Relaxed structures: amorphous Fe65Nb20Si15

A learned potential made each cell by melting and quenching, and DFT then relaxed it at 0 K.

A cell of the glass, with its volume free (Fe65Nb20Si15), relaxed in r2SCAN:
100
Lattice="10.9441 0 0 0 10.9441 0 0 0 10.9441" pbc="T T T"
Fe 2.79 3.828 0.08
Nb 7.067 5.334 0.124
Fe 10.233 2.306 0.324
Fe 6.509 0.966 0.518
Nb 4.014 6.085 0.735
Fe 8.345 8.026 0.725
Fe 2.484 10.474 0.651
Si 8.006 2.89 1.034
Nb 5.243 3.226 1.297
Fe 1.852 7.952 1.305
Fe 9.817 4.55 1.448
Fe 1.29 5.574 1.432
Si 2.86 1.883 1.502
Fe 4.133 8.665 1.457
Nb 10.618 9.128 1.486
Fe 0.964 3.199 1.635
Fe 6.548 9.555 1.644
Nb 8.605 0.255 1.759
Fe 0.633 0.745 1.777
Fe 6.159 6.872 2.05
Nb 4.602 0.203 2.158
Si 8.424 6.254 2.198
Fe 2.985 4.149 2.513
Fe 7.27 4.314 2.83
Fe 10.653 6.802 2.764
Fe 6.933 1.921 3.09
Nb 9.816 2.48 3.156
Si 5 5.163 3.298
Nb 8.204 8.53 3.439
Nb 2.125 9.916 3.422
Nb 2.629 6.796 3.482
Fe 5.328 8.373 3.526
Fe 10.291 10.799 3.611
Si 0.775 4.572 3.656
Fe 4.63 2.589 3.864
Nb 1.804 2.107 4.102
Fe 9.328 5.153 4.057
Fe 10.938 8.67 4.368
Nb 6.255 10.71 4.395
Fe 7.062 6.209 4.473
Si 7.951 3.362 4.905
Fe 3.237 4.539 4.862
Fe 3.515 0.534 5
Fe 8.461 1.108 5.008
Fe 4.712 6.637 5.268
Si 4.071 9.168 5.273
Fe 8.92 9.847 5.444
Fe 10.251 3.284 5.556
Fe 5.912 4.278 5.587
Nb 0.181 6.179 5.648
Fe 8.837 7.385 5.717
Si 1.934 8.025 5.71
Nb 0.231 0.657 5.841
Fe 6.103 1.826 5.799
Fe 6.466 8.559 5.805
Fe 3.823 2.636 6.188
Fe 1.469 3.527 6.346
Fe 2.48 5.868 6.607
Fe 10.745 8.906 6.794
Fe 2.257 9.995 6.75
Si 7.236 10.713 6.831
Nb 8.756 4.998 6.867
Si 6.51 6.555 6.982
Fe 4.504 4.972 7.296
Fe 4.02 7.728 7.266
Nb 4.66 10.854 7.346
Fe 2.281 1.346 7.485
Nb 7.991 2.411 7.476
Fe 8.327 8.671 7.613
Fe 9.398 0.018 7.867
Si 5.253 2.666 8.027
Si 9.998 6.903 8.013
Fe 0.55 5.073 8.131
Fe 1.354 7.635 8.106
Nb 10.785 2.423 8.389
Fe 6.761 4.641 8.37
Fe 6.001 8.774 8.387
Fe 0.706 10.624 8.462
Fe 2.632 3.472 8.56
Fe 6.494 0.688 8.861
Fe 3.014 5.786 8.975
Fe 5.356 6.509 9.122
Fe 7.862 6.923 9.235
Si 2.923 10.838 9.264
Fe 10.018 8.721 9.403
Fe 9.008 4.078 9.702
Fe 4.781 4.271 9.774
Nb 3.528 8.325 9.765
Fe 6.682 2.863 9.935
Fe 8.545 1.441 9.961
Nb 7.834 9.831 10.059
Fe 4.226 1.709 10.176
Fe 1.569 1.693 10.297
Fe 0.539 4.245 10.338
Si 1.431 6.596 10.319
Si 1.129 9.076 10.252
Fe 10.406 0.019 10.448
Fe 5.085 10.306 10.447
Fe 9.959 6.402 10.833
Fe 6.007 7.959 10.831

A cell of the glass, with its volume free (Fe65Nb20Si15), relaxed in r2SCAN:
100
Lattice="10.9382 0 0 0 10.9382 0 0 0 10.9382" pbc="T T T"
Fe 0.928 5.446 0.112
Fe 6.587 7.277 0.075
Fe 9.774 10.751 0.144
Fe 4.688 8.717 0.175
Fe 7.894 3.744 0.354
Fe 10.358 3.682 0.481
Fe 2.904 10.302 0.517
Fe 3.458 4.678 0.689
Si 5.556 10.924 0.667
Nb 0.926 1.276 0.936
Si 9.058 1.831 1.235
Fe 0.69 9.461 1.187
Fe 9.179 8.818 1.494
Fe 6.652 1.884 1.575
Fe 10.922 7.214 1.569
Fe 7.863 10.774 1.592
Si 1.573 3.614 1.818
Si 5.553 3.958 1.832
Nb 3.724 1.75 1.887
Fe 7.341 5.817 1.93
Nb 4.531 6.524 2.177
Nb 6.598 8.682 2.17
Fe 1.757 5.925 2.332
Fe 10.041 5.105 2.406
Fe 4.273 9.691 2.434
Fe 2.428 8.233 2.528
Si 2.046 10.649 2.822
Nb 10.3 0.092 2.902
Fe 10.381 2.75 2.936
Fe 7.95 3.6 2.86
Si 8.845 7.266 3.171
Fe 6.044 0.135 3.281
Fe 8.129 1.372 3.578
Fe 1.57 1.968 3.623
Nb 3.554 4.125 3.623
Fe 5.728 2.393 3.863
Nb 0.102 8.607 3.935
Fe 6.085 4.75 3.999
Fe 8.367 9.664 3.952
Si 1.012 4.316 4.143
Fe 6.447 7.102 4.204
Fe 8.304 5.377 4.454
Si 4.207 8.209 4.471
Fe 10.514 6.117 4.604
Fe 3.739 10.685 4.614
Nb 2.182 6.559 4.754
Fe 9.899 3.755 4.981
Fe 6.153 9.455 5.021
Fe 1.147 0.169 5.073
Fe 3.456 2.039 5.26
Fe 9.867 1.286 5.363
Fe 4.549 5.91 5.392
Si 7.709 0.204 5.639
Nb 7.622 2.98 5.786
Nb 8.439 7.727 5.786
Fe 2.093 9.041 5.829
Fe 1.176 2.604 5.915
Fe 5.135 3.533 6.005
Fe 5.452 0.913 6.285
Si 6.821 5.499 6.277
Fe 9.969 9.842 6.257
Si 2.953 4.461 6.509
Si 0.203 7.435 6.457
Fe 5.701 7.598 6.577
Fe 0.696 5.003 6.78
Fe 4.391 9.517 6.777
Fe 9.314 5.488 7.142
Nb 2.654 0.402 7.243
Fe 9.951 3.008 7.272
Fe 0.078 0.706 7.424
Nb 2.923 7.163 7.469
Fe 7.095 9.552 7.459
Fe 8.091 1.07 7.786
Fe 3.821 2.61 7.972
Fe 0.796 9.072 8.058
Fe 6.233 2.529 8.184
Nb 5.025 5.014 8.192
Fe 9.37 7.998 8.171
Fe 1.361 2.668 8.254
Nb 7.213 6.772 8.519
Fe 9.462 10.321 8.714
Fe 8.049 3.974 8.823
Fe 0.391 6.701 8.764
Fe 5.164 8.234 8.841
Nb 5.266 0.096 8.908
Fe 2.382 5.031 8.951
Fe 3.132 9.552 8.999
Si 10.722 4.475 9.088
Nb 9.956 1.947 9.608
Fe 0.927 10.726 9.706
Si 2.937 1.155 9.828
Fe 4.173 6.446 10.145
Fe 7.516 1.205 10.229
Si 10.389 8.562 10.243
Nb 7.512 9.393 10.187
Nb 5.071 2.638 10.477
Fe 1.94 3.209 10.455
Nb 2.048 7.736 10.54
Nb 9.089 6.189 10.627
Fe 6.1 5.093 10.663

A cell of the glass, with its volume free (Fe65Nb20Si15), relaxed in r2SCAN:
100
Lattice="10.947 0 0 0 10.947 0 0 0 10.947" pbc="T T T"
Si 3.87 3.145 0.118
Fe 8.475 0.509 0.157
Nb 1.375 4.116 0.62
Fe 10.549 2.08 0.75
Fe 5.759 4.582 0.666
Fe 7.226 8.343 0.725
Fe 4.388 0.857 0.763
Fe 2.953 8.057 0.77
Nb 9.995 7.587 0.983
Fe 10.618 10.457 0.951
Fe 7.856 5.882 1.111
Si 4.943 9.525 1.309
Nb 8.18 3.297 1.448
Fe 2.446 10.312 1.629
Fe 5.391 6.893 1.658
Fe 6.68 0.372 1.885
Fe 3.707 4.784 1.89
Fe 10.354 5.114 2.037
Fe 2.613 2.293 2.218
Fe 5.351 2.626 2.154
Fe 1.682 6.566 2.17
Si 9.075 1.035 2.384
Si 0.782 8.795 2.705
Nb 8.946 9.457 2.792
Nb 0.628 0.492 3.147
Fe 10.576 2.946 3.052
Fe 7.813 6.991 3.201
Nb 3.629 8.331 3.241
Fe 6.261 8.984 3.195
Fe 1.636 4.517 3.296
Nb 4.197 0.438 3.355
Nb 6.158 4.756 3.362
Fe 10.264 6.975 3.658
Fe 8.775 4.74 3.766
Fe 7.884 2.463 3.892
Si 3.751 5.866 3.973
Fe 3.735 3.401 4.142
Fe 2.221 9.982 4.409
Fe 1.581 7.129 4.554
Fe 9.302 0.47 4.744
Fe 5.689 2.28 4.69
Fe 1.501 2.545 4.792
Fe 5.816 7.046 4.767
Nb 6.767 10.805 4.789
Fe 10.908 4.979 4.957
Fe 8.129 8.45 5.12
Nb 10.673 8.989 5.226
Si 9.863 2.838 5.337
Fe 4.431 9.394 5.415
Fe 2.295 5.003 5.581
Si 9.019 6.268 5.633
Fe 7.447 4.179 5.695
Fe 4.927 4.912 5.973
Fe 3.573 7.233 6.099
Nb 3.615 0.724 6.151
Nb 0.507 0.425 6.303
Fe 7.825 1.729 6.28
Fe 6.299 8.625 6.567
Si 2.133 9.096 6.566
Fe 3.269 3.154 6.809
Fe 0.688 6.731 6.887
Fe 5.641 2.488 6.998
Fe 0.752 3.835 7.05
Nb 8.648 10.229 7.165
Si 5.996 0.002 7.371
Nb 7.066 6.063 7.466
Fe 9.107 7.772 7.465
Fe 9.744 2.284 7.618
Fe 2.921 5.503 7.771
Fe 0.113 9.162 7.918
Si 7.575 3.429 8.028
Fe 9.628 5.159 8.049
Fe 4.279 9.365 7.986
Si 1.668 1.765 8.092
Fe 4.785 6.938 8.189
Fe 2.082 10.471 8.486
Fe 7.796 1.019 8.686
Nb 5.046 4.273 8.798
Fe 2.398 7.805 8.845
Nb 4.207 1.306 8.938
Fe 6.879 8.354 8.861
Fe 0.964 5.366 9.043
Fe 2.546 3.571 9.161
Nb 10.543 0.446 9.295
Fe 10.671 7.358 9.299
Fe 0.186 3.151 9.454
Fe 8.453 6.877 9.772
Fe 9.078 9.287 9.892
Si 8.968 2.613 9.954
Fe 7.663 4.614 9.97
Nb 6.221 10.398 10.088
Si 6.187 6.359 10.164
Fe 4.824 8.139 10.267
Fe 3.461 10.016 10.317
Nb 6.35 2.27 10.516
Fe 3.572 5.803 10.464
Fe 1.026 9.221 10.454
Si 9.924 5.127 10.594
Nb 1.897 1.231 10.757
Si 1.307 6.698 10.853

A cell of the glass, with its volume free (Fe65Nb20Si15), relaxed in r2SCAN:
100
Lattice="10.9497 0 0 0 10.9497 0 0 0 10.9497" pbc="T T T"
Nb 4.715 1.234 0.08
Fe 7.68 8.552 0.057
Si 5.509 3.82 0.176
Fe 7.789 4.481 0.204
Si 2.213 0.481 0.343
Nb 9.694 9.84 0.258
Fe 10.356 5.107 0.525
Si 9.171 2.638 0.771
Fe 1.445 9.149 0.959
Fe 3.882 5.666 1.147
Fe 0.1 0.79 1.237
Fe 3.916 9.878 1.232
Fe 6.587 10.673 1.219
Si 8.248 6.563 1.437
Fe 1.531 6.754 1.409
Nb 5.746 7.827 1.455
Fe 1.721 4.354 1.647
Fe 10.304 7.755 1.613
Fe 6.247 5.246 1.934
Fe 6.741 2.434 1.975
Fe 2.237 1.94 2.119
Fe 8.899 0.765 2.21
Fe 10.702 3.128 2.407
Fe 3.288 7.872 2.476
Si 4.676 0.796 2.64
Nb 4.234 3.459 2.602
Fe 8.51 4.34 2.567
Nb 8.153 9.205 2.65
Si 10.815 9.886 2.835
Fe 2.333 10.394 2.976
Nb 10.655 5.719 3.166
Si 2.577 5.673 3.522
Nb 5.174 9.305 3.638
Fe 6.907 0.255 3.661
Fe 0.421 1.25 3.652
Fe 4.874 6.257 3.699
Fe 1.703 3.476 3.907
Nb 7.414 6.842 3.995
Fe 6.327 4.257 4.06
Nb 8.197 2.429 4.23
Fe 9.758 8.177 4.209
Nb 1.314 7.906 4.276
Fe 5.514 1.991 4.508
Fe 3.144 1.203 4.554
Si 10.401 3.745 4.85
Nb 9.537 0.068 4.992
Fe 3.845 4.026 5.123
Fe 1.113 10.384 5.165
Fe 7.553 9.413 5.304
Fe 8.285 4.798 5.479
Si 3.237 9.237 5.485
Fe 10.092 6.318 5.613
Fe 3.548 6.755 5.817
Fe 5.594 8.084 5.95
Fe 5.003 10.736 5.909
Fe 7.075 0.844 6.046
Nb 1.229 2.116 5.996
Nb 1.366 5.31 5.989
Fe 6.012 5.703 5.993
Fe 6.427 3.254 6.379
Fe 10.11 8.876 6.369
Fe 4.187 2.048 6.737
Nb 9.237 2.498 6.957
Nb 8.028 7.337 6.959
Fe 2.67 0.082 7.135
Si 4.542 4.51 7.282
Fe 0.063 0.038 7.363
Si 6.554 9.784 7.431
Nb 1.525 8.716 7.547
Si 9.169 5.093 7.609
Si 8.735 10.835 7.56
Fe 10.8 6.919 7.764
Fe 4.224 8.929 7.855
Si 5.08 6.703 8.053
Nb 2.358 3.708 8.248
Fe 2.536 6.384 8.209
Fe 7.131 1.653 8.258
Fe 4.977 0.359 8.434
Fe 0.357 2.1 8.385
Fe 6.844 4.677 8.546
Fe 9.775 9.062 8.78
Fe 5.033 2.837 8.925
Fe 0.133 4.853 8.931
Fe 6.587 8.103 8.996
Fe 2.746 1.44 9.073
Fe 9.099 3.494 9.431
Fe 4.2 5.097 9.575
Fe 0.757 10.627 9.601
Fe 9.519 0.998 9.663
Fe 3.056 10.04 9.661
Fe 7.367 10.62 9.682
Nb 8.895 6.628 9.778
Fe 0.569 7.638 10.033
Si 5.319 9.598 10.297
Fe 1.849 5.376 10.401
Nb 3.47 7.647 10.378
Fe 7.215 2.107 10.514
Fe 6.165 6.217 10.506
Nb 0.689 2.787 10.699
Fe 3.176 3.294 10.859
